Relaxed structures from a DFT study of these cases:
- an O vacancy with added H near the interface of SiO2 on 4H-SiC(11-20)
- an O vacancy near the interface of SiO2 on 4H-SiC(11-20)

They can include metastable forms and reference structures, such as a clean host or a free molecule. Learned potentials proposed many of the starting structures, and made any amorphous part.

A periodic cell (C80H5O57Si106, charge +1), relaxed in r2SCAN:
248
Lattice="10.6618 0 0 0 10.0772 0 0.455 0.5969 26.1351" pbc="T T T"
C 8.111 2.119 0.509
Si 2.814 0.164 0.625
C 2.827 2.085 0.585
C 6.427 9.523 0.597
Si 8.127 0.215 0.7
Si 4.574 5.192 0.721
C 4.561 7.082 0.656
C 10.06 7.226 0.731
Si 6.351 7.627 0.653
Si 1.024 2.639 0.774
Si 6.335 2.726 0.766
C 0.939 4.535 0.774
C 6.341 4.599 0.813
Si 9.928 5.353 0.785
C 1.098 9.519 0.757
Si 1.189 7.673 0.89
Si 9.027 2.732 2.138
Si 0.133 0.175 2.226
Si 5.453 0.153 2.157
Si 3.702 2.672 2.188
C 3.69 4.555 2.237
C 7.276 7.11 2.209
Si 9.051 7.774 2.232
C 3.682 9.619 2.192
C 9.019 9.661 2.213
C 5.468 2.04 2.251
C 0.124 2.058 2.26
C 9.032 4.623 2.263
Si 1.917 5.164 2.291
Si 7.254 5.226 2.309
Si 3.727 7.716 2.254
C 1.99 7.034 2.369
C 2.799 2.06 3.738
C 8.138 2.089 3.714
C 6.363 9.616 3.715
Si 2.806 0.168 3.75
Si 8.133 0.196 3.754
Si 1.017 2.681 3.797
Si 6.356 2.683 3.783
C 1.021 4.562 3.816
C 6.354 4.573 3.809
Si 4.582 5.2 3.784
Si 9.915 5.213 3.807
C 4.617 7.1 3.774
C 9.919 7.116 3.777
Si 1.041 7.72 3.825
Si 6.384 7.733 3.762
C 1.032 9.609 3.762
Si 0.137 0.167 5.311
Si 5.468 0.166 5.284
C 0.132 2.057 5.324
C 5.468 2.058 5.312
Si 3.689 2.682 5.295
Si 9.021 2.692 5.293
C 3.691 4.572 5.316
C 9.022 4.579 5.329
Si 1.916 5.201 5.342
Si 7.246 5.207 5.337
C 1.925 7.097 5.347
C 7.256 7.103 5.306
Si 3.703 7.723 5.311
Si 9.027 7.733 5.316
C 3.693 9.611 5.291
C 9.017 9.624 5.294
Si 2.801 0.164 6.839
Si 8.13 0.17 6.84
C 2.799 2.058 6.834
C 8.129 2.063 6.836
C 4.587 7.097 6.843
Si 6.361 7.724 6.844
C 6.354 9.612 6.829
Si 1.021 2.683 6.866
Si 6.352 2.683 6.856
C 1.025 4.571 6.873
C 6.356 4.572 6.866
Si 4.581 5.202 6.857
Si 9.912 5.206 6.864
C 9.915 7.103 6.853
Si 1.03 7.724 6.872
C 1.023 9.612 6.851
C 5.461 2.058 8.394
C 10.79 2.06 8.408
Si 3.683 2.68 8.379
Si 9.015 2.685 8.388
C 3.691 4.568 8.393
C 9.022 4.573 8.395
Si 1.916 5.201 8.409
Si 7.247 5.203 8.4
C 1.919 7.098 8.403
C 7.25 7.098 8.382
Si 3.695 7.719 8.38
Si 9.025 7.724 8.39
C 3.686 9.607 8.379
C 9.015 9.613 8.381
Si 5.462 10.24 8.379
Si 10.792 10.243 8.394
C 2.788 2.05 9.908
C 8.12 2.058 9.929
Si 6.344 2.68 9.942
C 1.028 4.569 9.949
C 6.359 4.569 9.939
Si 4.583 5.196 9.93
Si 9.915 5.202 9.929
C 4.589 7.09 9.905
C 9.92 7.097 9.926
Si 1.03 7.722 9.937
Si 6.364 7.721 9.917
C 1.012 9.614 9.938
C 6.345 9.61 9.922
Si 2.791 10.235 9.922
Si 8.123 10.24 9.921
Si 1.014 2.682 9.955
Si 3.667 2.67 11.44
C 7.276 7.095 11.448
Si 3.701 7.704 11.434
C 5.444 2.058 11.487
C 10.772 2.071 11.52
Si 9.002 2.682 11.469
C 3.694 4.553 11.467
C 9.032 4.57 11.465
Si 1.927 5.2 11.485
Si 7.255 5.198 11.471
C 1.925 7.094 11.469
Si 9.046 7.726 11.465
C 3.675 9.594 11.463
C 9.004 9.613 11.461
Si 5.44 10.243 11.461
Si 10.78 10.249 11.482
C 2.733 2.023 12.923
C 4.644 7.026 12.909
C 8.082 2.036 13.006
Si 6.328 2.677 13.045
C 6.375 4.56 13.03
Si 4.593 5.149 13.008
Si 9.945 5.218 12.981
C 9.947 7.101 13.015
Si 1.066 7.732 13.018
Si 6.378 7.729 12.957
C 0.994 9.607 13.023
C 6.3 9.62 12.998
Si 2.761 10.221 12.998
Si 8.08 10.216 12.994
Si 1.016 2.713 13.071
C 1.076 4.61 13.061
Si 3.562 2.581 14.446
Si 3.849 7.667 14.405
Si 8.969 2.716 14.456
C 9.03 4.596 14.496
Si 7.28 5.287 14.508
C 7.256 7.148 14.508
C 2.066 7.191 14.547
Si 9.016 7.69 14.538
C 3.714 9.509 14.496
C 8.982 9.545 14.479
Si 10.691 10.204 14.523
C 5.351 2.029 14.576
C 10.716 2.022 14.602
C 3.718 4.486 14.594
Si 1.984 5.309 14.608
Si 5.442 10.212 14.589
H 8.486 9.926 15.38
H 2.866 2.071 15.643
O 4.747 7.248 15.747
O 0.956 5.042 15.845
O 3.048 9.46 15.827
O 5.468 2.688 15.89
O 6.427 5.004 15.878
Si 10.009 5.297 15.929
O 9.689 6.909 15.875
O 0.547 9.451 15.886
O 6.191 9.454 15.85
O 8.447 2.322 15.985
O 0.339 2.406 16.018
Si 4.979 4.278 15.985
Si 6.282 7.806 15.962
Si 1.77 8.391 15.961
Si 9.683 2.785 16.954
O 9.605 4.404 17.245
O 4.326 4.616 17.417
O 6.917 7.48 17.437
O 1.625 7.598 17.373
O 9.674 2.034 18.368
Si 1.73 7.859 18.946
Si 7.133 8.144 18.892
O 8.595 8.901 18.938
Si 4.488 4.318 18.977
O 3.306 8.056 19.215
O 5.848 9.092 19.157
O 4.026 2.828 19.315
O 0.636 9.037 19.313
O 6.036 4.449 19.413
O 3.657 10.45 19.633
O 3.578 5.341 19.821
Si 9.251 2.156 19.916
Si 4.393 9.06 19.86
Si 9.827 9.333 19.868
O 1.308 6.667 19.998
O 7.698 2.509 20.097
O 7.243 7.139 20.148
O 1.695 2.069 20.246
Si 3.283 1.778 20.257
O 9.574 0.681 20.521
Si 6.819 3.744 20.642
O 10.115 3.215 20.759
Si 2.406 5.756 20.831
Si 0.95 3.019 21.323
O 7.739 4.884 21.313
H 10.459 7.641 21.263
O 1.632 4.483 21.425
O 9.851 8.406 21.352
O 4.58 8.672 21.415
Si 7.181 6.366 21.563
O 3.703 1.799 21.813
O 5.782 3.283 21.765
O 3.04 6.615 22.049
O 5.684 6.406 22.16
Si 4.421 7.399 22.4
Si 4.991 2.223 22.674
O 8.193 7.012 22.663
O 1.006 2.313 22.784
O 5.919 0.943 22.949
Si 8.97 8.379 22.897
O 8.013 9.626 23.051
Si 7.196 0.701 23.908
O 8.098 2.045 23.908
O 4.436 7.916 23.916
O 10.174 8.309 23.945
O 10.054 3.792 24.042
O 4.544 2.89 24.055
Si 0.868 3.143 24.171
O 2.24 4.021 24.327
O 7.604 4.577 24.421
Si 8.658 3.321 24.749
Si 3.645 3.669 25.135
O 6.492 10.457 25.348
O 7.457 7.422 25.437
Si 3.975 8.363 25.393
Si 10.326 8.993 25.427
O 4.327 5.1 25.526
Si 7.771 5.794 25.514
O 0.978 9.973 25.525
O 3.887 10.001 25.481
O 9.148 10.106 25.498
O 0.764 2.459 25.634
H 6.026 2.884 25.732
O 9.384 5.66 25.676
O 2.482 7.754 25.694
H 1.924 5.53 26.041

A periodic cell (C80H5O57Si106, charge +1), relaxed in r2SCAN:
248
Lattice="10.6618 0 0 0 10.0772 0 0.455 0.5969 26.1351" pbc="T T T"
C 8.108 2.107 0.519
Si 2.809 0.151 0.627
C 2.825 2.074 0.588
C 6.423 9.511 0.614
Si 8.123 0.204 0.714
Si 4.573 5.182 0.724
C 4.557 7.072 0.663
C 10.054 7.214 0.745
Si 6.349 7.616 0.664
Si 1.022 2.63 0.78
Si 6.333 2.716 0.773
C 0.937 4.524 0.779
C 6.339 4.588 0.817
Si 9.924 5.344 0.789
C 1.091 9.509 0.761
Si 1.181 7.663 0.895
Si 9.024 2.724 2.142
Si 5.45 0.144 2.165
Si 0.13 0.165 2.231
Si 3.701 2.663 2.192
C 3.687 4.546 2.242
C 7.273 7.1 2.222
Si 9.049 7.764 2.241
C 3.677 9.611 2.198
C 9.017 9.652 2.227
C 0.121 2.049 2.266
C 5.465 2.031 2.259
C 9.029 4.614 2.27
Si 1.914 5.156 2.294
Si 7.251 5.216 2.313
Si 3.722 7.707 2.258
C 1.986 7.026 2.375
C 2.796 2.053 3.743
C 8.135 2.082 3.722
C 6.359 9.609 3.725
Si 2.803 0.161 3.754
Si 8.129 0.189 3.761
Si 1.014 2.674 3.801
Si 6.353 2.676 3.787
C 1.018 4.555 3.821
C 6.351 4.566 3.816
Si 4.579 5.193 3.788
Si 9.912 5.207 3.811
C 4.614 7.093 3.78
C 9.916 7.108 3.788
Si 1.037 7.713 3.83
Si 6.381 7.726 3.769
C 1.029 9.602 3.768
Si 0.134 0.162 5.314
Si 5.465 0.16 5.289
C 0.129 2.052 5.33
C 5.465 2.053 5.318
Si 3.686 2.677 5.298
Si 9.018 2.687 5.297
C 3.688 4.567 5.322
C 9.019 4.574 5.335
Si 1.914 5.196 5.345
Si 7.243 5.202 5.341
C 7.254 7.098 5.314
Si 3.7 7.717 5.315
Si 9.024 7.728 5.322
C 3.69 9.606 5.296
C 9.014 9.618 5.303
C 1.923 7.092 5.354
Si 2.799 0.161 6.842
Si 8.127 0.166 6.845
C 2.796 2.055 6.839
C 8.127 2.06 6.842
C 4.584 7.094 6.849
Si 6.359 7.721 6.849
C 6.351 9.609 6.837
Si 1.018 2.68 6.868
Si 6.349 2.68 6.86
C 1.023 4.568 6.878
C 6.353 4.569 6.872
Si 4.579 5.199 6.86
Si 9.91 5.203 6.867
C 9.913 7.1 6.86
Si 1.028 7.721 6.875
C 1.02 9.609 6.856
C 5.458 2.056 8.4
C 10.788 2.059 8.412
Si 3.681 2.678 8.381
Si 9.012 2.683 8.39
C 3.689 4.567 8.398
C 9.02 4.572 8.4
Si 1.914 5.2 8.411
Si 7.245 5.202 8.403
C 1.917 7.096 8.409
C 7.248 7.097 8.388
Si 3.693 7.718 8.383
Si 9.023 7.723 8.394
C 3.683 9.606 8.385
C 9.013 9.612 8.387
Si 5.459 10.239 8.382
Si 10.789 10.242 8.396
C 2.786 2.051 9.912
C 8.118 2.059 9.931
Si 6.342 2.68 9.943
C 6.357 4.569 9.944
Si 4.581 5.197 9.933
Si 9.913 5.202 9.931
C 4.587 7.09 9.912
C 9.918 7.097 9.931
Si 1.028 7.723 9.94
Si 6.362 7.721 9.921
C 1.01 9.614 9.942
C 6.343 9.61 9.927
Si 2.789 10.236 9.924
Si 8.12 10.241 9.923
Si 1.012 2.683 9.956
C 1.026 4.57 9.954
Si 3.665 2.672 11.442
Si 3.699 7.706 11.438
C 5.441 2.06 11.491
C 10.77 2.074 11.522
Si 8.999 2.685 11.468
C 3.692 4.555 11.472
C 9.03 4.572 11.468
Si 1.926 5.203 11.487
Si 7.253 5.2 11.474
C 1.924 7.097 11.474
C 7.274 7.097 11.454
Si 9.044 7.729 11.466
C 3.674 9.596 11.468
C 9.002 9.615 11.465
Si 5.438 10.245 11.463
Si 10.778 10.252 11.482
C 2.731 2.027 12.927
C 4.642 7.029 12.916
C 8.078 2.041 13.004
Si 6.325 2.681 13.046
C 6.373 4.564 13.035
Si 4.591 5.152 13.012
Si 9.943 5.224 12.981
C 9.946 7.106 13.018
Si 1.063 7.737 13.018
Si 6.377 7.733 12.961
C 0.993 9.613 13.026
C 6.299 9.623 13.002
Si 2.76 10.226 12.999
Si 8.077 10.221 12.994
Si 1.014 2.719 13.069
C 1.075 4.616 13.066
Si 3.561 2.585 14.448
Si 8.965 2.725 14.448
Si 3.852 7.672 14.412
C 9.029 4.605 14.497
Si 7.277 5.293 14.511
C 7.255 7.154 14.515
Si 9.013 7.697 14.538
C 3.716 9.514 14.498
C 8.979 9.552 14.48
Si 10.684 10.218 14.516
C 5.35 2.032 14.578
C 10.711 2.034 14.594
C 3.716 4.491 14.601
Si 1.982 5.314 14.612
C 2.064 7.2 14.553
Si 5.445 10.216 14.592
H 8.484 9.933 15.381
H 2.869 2.075 15.648
O 4.746 7.256 15.761
O 3.046 9.473 15.831
O 5.472 2.689 15.892
O 6.425 5.01 15.883
O 0.956 5.058 15.855
Si 10.006 5.309 15.928
O 9.692 6.921 15.876
Si 1.762 8.417 15.942
O 0.544 9.481 15.888
O 6.191 9.46 15.858
O 8.442 2.331 15.977
O 0.336 2.423 16.007
Si 4.981 4.277 15.99
Si 6.285 7.812 15.974
Si 9.678 2.801 16.94
O 9.598 4.416 17.242
O 4.332 4.597 17.429
O 6.928 7.484 17.447
O 1.587 7.66 17.38
O 9.686 2.038 18.344
Si 1.874 7.758 18.928
Si 7.189 8.1 18.917
Si 4.53 4.28 18.983
O 8.687 8.804 18.962
O 3.428 8.038 19.133
O 5.946 9.116 19.197
O 3.949 2.826 19.326
O 6.091 4.316 19.37
O 0.772 9.081 19.459
H 1.173 9.978 19.461
O 3.69 10.407 19.638
Si 9.291 2.135 19.898
O 3.72 5.356 19.859
O 1.417 6.573 19.904
Si 4.482 9.037 19.866
O 7.743 2.444 20.143
Si 9.765 9.22 20.077
O 7.221 7.084 20.16
Si 3.312 1.732 20.285
O 1.692 1.881 20.282
O 9.677 0.673 20.473
O 10.173 3.197 20.72
Si 6.852 3.688 20.654
Si 2.479 5.694 20.821
Si 0.983 2.939 21.314
O 1.756 4.359 21.331
O 7.744 4.846 21.319
O 9.784 8.379 21.415
O 4.59 8.616 21.411
Si 7.192 6.33 21.599
O 3.724 1.756 21.833
O 5.787 3.236 21.752
O 3.036 6.575 22.054
O 5.674 6.345 22.165
Si 4.427 7.348 22.414
Si 5.016 2.191 22.698
O 8.145 6.978 22.727
O 1.012 2.287 22.792
Si 9.008 8.329 22.86
O 5.931 0.909 22.973
O 8.017 9.569 23.105
Si 7.219 0.65 23.929
O 8.096 2.018 23.919
O 4.427 7.892 23.918
O 10.049 3.765 24.04
O 10.159 8.262 23.982
O 4.549 2.886 24.056
Si 0.864 3.126 24.178
O 2.239 4.002 24.323
O 7.6 4.554 24.431
Si 8.653 3.297 24.755
Si 3.644 3.657 25.138
Si 3.97 8.347 25.397
Si 10.312 8.972 25.428
O 6.487 10.451 25.371
O 4.322 5.09 25.53
Si 7.772 5.782 25.514
O 7.454 7.408 25.459
O 0.97 9.954 25.534
O 3.88 9.986 25.482
O 9.146 10.1 25.516
O 0.763 2.446 25.642
H 6.022 2.871 25.742
O 9.383 5.639 25.682
O 2.479 7.74 25.703
H 1.921 5.52 26.045

A periodic cell (C80H5O57Si106, charge -1), relaxed in r2SCAN:
248
Lattice="10.6618 0 0 0 10.0772 0 0.455 0.5969 26.1351" pbc="T T T"
C 8.124 2.126 0.53
Si 2.827 0.158 0.62
C 2.855 2.08 0.572
C 6.436 9.531 0.625
Si 8.139 0.224 0.722
Si 4.589 5.197 0.718
C 4.564 7.085 0.653
C 10.063 7.231 0.74
Si 6.357 7.635 0.658
Si 1.044 2.634 0.752
Si 6.353 2.734 0.767
C 0.952 4.532 0.775
C 6.356 4.606 0.812
Si 9.942 5.36 0.782
C 1.107 9.52 0.765
Si 1.185 7.676 0.895
Si 9.04 2.735 2.135
Si 0.142 0.177 2.226
Si 5.469 0.153 2.168
Si 3.718 2.67 2.178
C 3.703 4.555 2.241
C 7.283 7.114 2.224
Si 3.735 7.715 2.246
Si 9.061 7.777 2.232
C 3.695 9.619 2.2
C 9.031 9.664 2.24
C 5.482 2.042 2.259
C 0.142 2.061 2.256
C 9.045 4.626 2.27
Si 1.929 5.163 2.285
Si 7.266 5.229 2.305
C 1.998 7.034 2.377
Si 2.818 0.166 3.749
C 2.812 2.059 3.738
C 8.152 2.089 3.725
C 6.374 9.617 3.734
Si 8.145 0.196 3.766
Si 1.029 2.679 3.791
Si 6.369 2.683 3.784
C 1.033 4.561 3.819
C 6.366 4.573 3.814
Si 4.593 5.198 3.783
Si 9.926 5.214 3.807
C 4.626 7.099 3.777
C 9.929 7.116 3.787
Si 1.051 7.719 3.827
Si 6.394 7.732 3.767
C 1.044 9.609 3.769
Si 0.149 0.164 5.313
Si 5.48 0.163 5.291
C 0.144 2.055 5.327
C 5.48 2.057 5.319
Si 3.7 2.679 5.293
Si 9.032 2.69 5.296
C 3.703 4.569 5.321
C 9.034 4.577 5.335
Si 1.927 5.198 5.341
Si 7.257 5.204 5.339
C 7.267 7.101 5.316
Si 3.714 7.72 5.311
Si 9.039 7.73 5.321
C 3.704 9.609 5.297
C 9.029 9.621 5.309
C 1.936 7.095 5.353
Si 2.813 0.159 6.842
Si 8.142 0.165 6.85
C 2.81 2.054 6.837
C 8.141 2.06 6.843
C 4.598 7.093 6.847
C 6.365 9.609 6.839
Si 1.031 2.678 6.868
Si 6.363 2.679 6.861
C 1.036 4.567 6.876
C 6.367 4.569 6.872
Si 4.592 5.198 6.86
Si 9.923 5.202 6.869
C 9.927 7.099 6.861
Si 1.042 7.719 6.876
Si 6.373 7.72 6.851
C 1.034 9.608 6.856
C 5.472 2.052 8.4
C 10.801 2.054 8.411
Si 3.693 2.674 8.383
Si 9.025 2.679 8.396
C 3.702 4.563 8.397
C 9.033 4.567 8.401
Si 1.926 5.195 8.413
Si 7.257 5.197 8.407
C 1.93 7.092 8.406
C 7.261 7.093 8.39
Si 3.707 7.713 8.384
Si 9.037 7.718 8.399
C 3.697 9.602 8.383
C 9.026 9.607 8.39
Si 5.474 10.234 8.387
Si 10.803 10.237 8.4
C 2.799 2.043 9.911
C 8.131 2.051 9.935
C 6.37 4.562 9.945
Si 4.594 5.189 9.938
Si 9.925 5.194 9.938
C 4.601 7.083 9.908
C 9.931 7.089 9.933
Si 1.042 7.714 9.943
Si 6.377 7.713 9.929
C 1.023 9.607 9.941
C 6.356 9.603 9.927
Si 2.802 10.227 9.928
Si 8.134 10.232 9.933
Si 1.023 2.674 9.963
Si 6.355 2.672 9.951
C 1.039 4.561 9.951
Si 3.677 2.662 11.448
Si 3.713 7.694 11.442
C 5.455 2.049 11.493
C 10.782 2.061 11.523
Si 9.011 2.672 11.482
C 3.704 4.544 11.471
C 9.042 4.561 11.47
Si 1.936 5.19 11.492
Si 7.265 5.19 11.484
C 1.936 7.085 11.467
C 7.288 7.087 11.457
Si 9.059 7.716 11.479
C 3.687 9.585 11.464
C 9.014 9.603 11.469
Si 5.453 10.233 11.47
Si 10.79 10.239 11.49
C 2.742 2.013 12.922
C 4.659 7.015 12.908
C 8.095 2.026 13.014
C 6.386 4.551 13.036
Si 4.604 5.139 13.021
Si 9.952 5.207 12.996
C 9.957 7.09 13.022
Si 1.078 7.719 13.026
Si 6.393 7.717 12.978
C 1.003 9.596 13.02
C 6.313 9.609 13
Si 2.768 10.21 13.003
Si 8.093 10.205 13.011
Si 1.023 2.7 13.083
Si 6.341 2.669 13.057
C 1.084 4.597 13.059
Si 3.86 7.657 14.407
Si 3.572 2.573 14.451
Si 8.983 2.701 14.476
C 9.037 4.58 14.502
Si 7.286 5.277 14.53
C 7.263 7.138 14.53
C 2.082 7.175 14.528
C 3.72 9.498 14.489
C 8.995 9.529 14.49
Si 10.709 10.181 14.539
C 5.358 2.019 14.577
C 10.73 2.002 14.612
C 3.727 4.474 14.597
Si 1.996 5.301 14.612
Si 9.026 7.671 14.563
Si 5.447 10.2 14.593
H 8.508 9.906 15.398
H 2.867 2.054 15.638
O 4.757 7.237 15.736
O 0.965 5.008 15.831
O 3.063 9.441 15.814
O 6.196 9.451 15.843
O 5.458 2.668 15.893
O 6.423 4.978 15.885
O 9.708 6.876 15.872
O 0.572 9.406 15.874
O 8.458 2.297 15.987
O 0.345 2.379 16.021
Si 4.971 4.261 16.017
Si 10.021 5.264 15.952
Si 6.286 7.804 16.014
Si 1.797 8.347 15.986
Si 9.691 2.729 16.998
O 9.616 4.36 17.243
O 1.728 7.471 17.316
O 4.295 4.581 17.432
O 6.885 7.492 17.473
O 9.705 1.96 18.376
Si 1.62 7.739 18.931
Si 7.153 8.255 18.923
O 8.617 8.9 18.855
Si 4.441 4.253 19.006
O 0.433 8.754 19.122
O 5.747 9.104 19.099
O 4.275 2.668 19.226
O 3.22 7.974 19.243
O 5.887 4.715 19.519
O 7.701 2.927 19.682
O 3.512 10.386 19.706
Si 4.308 9.004 19.839
Si 9.041 2.049 19.882
O 3.341 4.978 19.891
O 1.272 6.466 19.884
Si 9.798 9.518 19.961
H 10.795 0.547 20.15
Si 3.351 1.796 20.22
O 1.827 2.309 20.189
O 7.149 7.281 20.215
O 8.59 0.633 20.438
Si 6.845 3.93 20.565
O 10.026 2.928 20.83
Si 2.249 5.641 20.861
Si 0.883 2.965 21.323
O 7.769 5.013 21.302
O 4.539 8.615 21.398
O 9.773 8.638 21.37
O 1.366 4.497 21.584
Si 7.202 6.485 21.602
O 5.987 3.231 21.732
O 3.785 1.89 21.773
O 3.03 6.507 22.003
O 5.693 6.395 22.222
Si 4.383 7.335 22.363
Si 5.083 2.268 22.629
O 8.19 7.087 22.726
O 1.041 2.23 22.789
Si 9.05 8.457 22.768
O 5.89 0.938 23.013
O 7.996 9.59 23.221
Si 7.186 0.685 23.934
O 4.354 7.875 23.893
O 10.184 8.329 23.947
O 8.078 2.043 23.951
O 4.618 2.984 24.001
O 10.077 3.761 24.048
Si 0.891 3.1 24.139
O 2.256 3.992 24.334
O 7.621 4.575 24.432
Si 8.672 3.315 24.737
Si 3.68 3.671 25.099
Si 3.963 8.342 25.367
Si 10.332 8.993 25.393
O 6.481 10.509 25.41
O 4.323 5.108 25.542
Si 7.792 5.807 25.498
O 7.469 7.426 25.473
O 1.008 9.954 25.538
O 3.883 9.982 25.484
O 0.786 2.443 25.63
O 9.193 10.134 25.553
H 6.033 2.897 25.742
O 9.4 5.655 25.683
O 2.481 7.734 25.722
H 1.933 5.527 26.04

A periodic cell (C80H5O57Si106, charge -1), relaxed in r2SCAN:
248
Lattice="10.6618 0 0 0 10.0772 0 0.455 0.5969 26.1351" pbc="T T T"
C 8.111 2.118 0.522
Si 2.816 0.154 0.611
C 2.831 2.079 0.583
C 6.43 9.527 0.619
Si 8.132 0.216 0.708
Si 4.583 5.199 0.721
C 4.575 7.082 0.71
C 10.07 7.22 0.732
Si 6.355 7.63 0.673
C 1.095 9.511 0.741
Si 1.03 2.633 0.757
Si 6.338 2.732 0.76
C 0.943 4.532 0.776
C 6.347 4.602 0.813
Si 9.931 5.355 0.776
Si 1.203 7.668 0.862
Si 9.03 2.731 2.127
Si 0.138 0.17 2.21
Si 5.457 0.153 2.157
Si 3.704 2.671 2.176
C 3.694 4.553 2.244
C 7.29 7.113 2.23
Si 9.066 7.772 2.224
C 3.683 9.62 2.201
C 9.027 9.659 2.228
C 5.47 2.042 2.254
C 0.129 2.056 2.256
C 9.038 4.622 2.265
Si 1.923 5.166 2.281
Si 7.26 5.228 2.3
Si 3.733 7.715 2.26
C 1.994 7.036 2.368
Si 2.811 0.169 3.744
C 2.803 2.06 3.739
C 8.143 2.088 3.718
C 6.367 9.617 3.725
Si 8.139 0.195 3.752
Si 1.022 2.68 3.786
Si 6.36 2.684 3.775
C 1.027 4.562 3.815
C 6.36 4.574 3.81
Si 4.587 5.2 3.779
Si 9.922 5.214 3.799
C 4.624 7.1 3.789
C 9.929 7.115 3.782
Si 1.049 7.719 3.815
Si 6.392 7.733 3.764
C 1.038 9.61 3.76
Si 0.144 0.166 5.301
Si 5.475 0.166 5.28
C 0.138 2.058 5.322
C 5.473 2.059 5.312
Si 3.694 2.682 5.287
Si 9.026 2.692 5.285
C 3.698 4.572 5.318
C 9.03 4.579 5.328
Si 1.924 5.202 5.333
Si 7.253 5.207 5.33
C 1.934 7.098 5.346
C 7.266 7.104 5.312
Si 3.712 7.723 5.311
Si 9.037 7.733 5.311
C 3.699 9.612 5.294
C 9.024 9.624 5.298
Si 2.809 0.165 6.834
Si 8.139 0.17 6.836
C 2.805 2.059 6.832
C 8.137 2.064 6.835
Si 6.359 2.684 6.85
C 4.597 7.098 6.847
Si 6.371 7.725 6.841
C 1.031 9.613 6.848
C 6.362 9.614 6.83
Si 1.028 2.683 6.858
C 1.034 4.572 6.87
C 6.364 4.573 6.864
Si 4.589 5.203 6.851
Si 9.921 5.207 6.857
C 9.926 7.104 6.852
Si 1.041 7.724 6.865
C 5.469 2.059 8.391
C 10.799 2.061 8.404
Si 3.691 2.681 8.373
Si 9.023 2.686 8.382
C 3.701 4.57 8.389
C 9.032 4.574 8.39
Si 1.926 5.202 8.402
Si 7.257 5.204 8.393
C 1.93 7.099 8.4
C 7.262 7.099 8.379
Si 3.707 7.72 8.377
Si 9.037 7.725 8.385
C 3.695 9.609 8.377
C 9.025 9.614 8.379
Si 5.472 10.241 8.374
Si 10.802 10.245 8.388
C 2.798 2.052 9.903
C 8.13 2.06 9.922
Si 6.354 2.681 9.936
C 1.04 4.571 9.943
C 6.37 4.57 9.931
Si 4.594 5.198 9.925
Si 9.927 5.203 9.921
C 4.602 7.092 9.902
C 9.933 7.099 9.92
Si 1.043 7.724 9.933
Si 6.377 7.722 9.913
C 1.023 9.616 9.932
C 6.356 9.612 9.916
Si 2.802 10.236 9.918
Si 8.134 10.241 9.917
Si 1.024 2.684 9.951
Si 3.677 2.672 11.436
C 7.29 7.097 11.439
Si 3.715 7.705 11.432
C 5.454 2.059 11.479
C 10.783 2.074 11.514
Si 9.013 2.684 11.463
C 3.706 4.555 11.459
C 9.045 4.572 11.454
Si 1.94 5.203 11.479
Si 7.267 5.2 11.463
C 1.939 7.097 11.463
Si 9.061 7.728 11.459
C 3.688 9.596 11.457
C 9.017 9.615 11.454
Si 5.453 10.244 11.456
Si 10.793 10.251 11.477
C 2.744 2.026 12.915
C 4.658 7.028 12.902
C 8.095 2.039 12.994
Si 6.341 2.678 13.038
C 6.389 4.561 13.014
Si 4.607 5.15 13.005
Si 9.961 5.224 12.972
C 9.965 7.106 13.002
Si 1.084 7.735 13.02
Si 6.394 7.729 12.953
C 1.008 9.612 13.012
C 6.315 9.62 12.986
Si 2.775 10.223 12.995
Si 8.094 10.219 12.99
Si 1.027 2.717 13.071
C 1.091 4.614 13.05
Si 3.579 2.583 14.44
Si 8.982 2.724 14.446
Si 3.866 7.669 14.407
C 9.048 4.602 14.476
Si 7.297 5.289 14.494
C 7.273 7.147 14.491
C 2.084 7.197 14.542
Si 9.03 7.692 14.529
C 3.729 9.511 14.486
C 8.998 9.548 14.47
Si 10.707 10.209 14.52
C 5.367 2.024 14.563
C 10.725 2.028 14.597
C 3.736 4.485 14.582
Si 2.004 5.316 14.606
Si 5.46 10.205 14.584
H 8.505 9.922 15.375
H 2.876 2.07 15.631
O 4.773 7.246 15.732
O 0.969 5.035 15.827
O 9.718 6.913 15.846
O 6.218 9.444 15.827
O 3.073 9.465 15.813
O 5.474 2.676 15.876
O 6.445 4.984 15.85
Si 10.024 5.302 15.92
O 0.574 9.459 15.867
O 8.443 2.334 15.96
O 0.327 2.414 16.011
Si 4.994 4.27 15.989
Si 6.314 7.795 15.975
Si 1.794 8.395 15.987
Si 9.666 2.793 16.96
O 9.596 4.417 17.217
O 4.333 4.602 17.398
O 6.997 7.422 17.392
O 1.654 7.603 17.368
O 9.632 2.062 18.359
Si 7.143 8.103 18.886
O 8.588 8.859 18.946
O 5.831 9.048 18.936
Si 4.502 4.306 18.978
Si 1.705 7.802 18.984
O 3.848 2.892 19.305
O 6.073 4.278 19.319
O 3.259 8.115 19.251
O 0.581 8.918 19.349
O 3.817 10.5 19.523
O 3.736 5.419 19.809
O 1.376 6.466 19.836
Si 4.454 9.057 19.799
Si 9.276 2.114 19.941
Si 9.787 9.193 20.005
O 7.132 7.113 20.14
Si 3.273 1.722 20.229
O 7.747 2.51 20.193
O 1.664 1.862 20.262
O 9.61 0.646 20.473
O 10.17 3.186 20.743
Si 6.813 3.74 20.659
Si 2.477 5.702 20.787
Si 1.003 2.929 21.285
O 1.805 4.319 21.295
O 4.816 8.694 21.298
O 7.581 4.945 21.366
O 9.675 8.379 21.386
Si 6.953 6.433 21.622
O 5.732 3.227 21.721
O 3.681 1.741 21.793
O 2.98 6.53 22.039
O 5.458 6.485 22.139
Si 4.155 7.667 22.463
Si 4.957 2.188 22.652
O 7.983 7.04 22.745
O 1.016 2.297 22.79
Si 8.929 8.335 22.813
H 3.051 8.674 22.774
O 5.884 0.93 22.997
O 8.008 9.617 23.137
Si 7.179 0.674 23.917
O 8.069 2.038 23.933
O 4.513 2.885 24.034
O 10.083 8.244 23.967
O 10.046 3.775 24.052
O 4.722 7.788 24.062
Si 0.862 3.132 24.157
O 2.217 4.03 24.351
O 7.594 4.567 24.439
Si 8.645 3.311 24.738
Si 3.64 3.674 25.113
Si 4.037 8.341 25.381
Si 10.309 8.965 25.384
O 6.492 10.49 25.394
Si 7.774 5.807 25.495
O 7.485 7.432 25.497
O 0.986 9.933 25.512
O 3.909 9.986 25.497
O 9.175 10.117 25.535
O 0.765 2.447 25.633
O 4.324 5.087 25.553
H 6.019 2.889 25.735
O 9.384 5.645 25.683
O 2.53 7.739 25.704
H 1.924 5.528 26.042
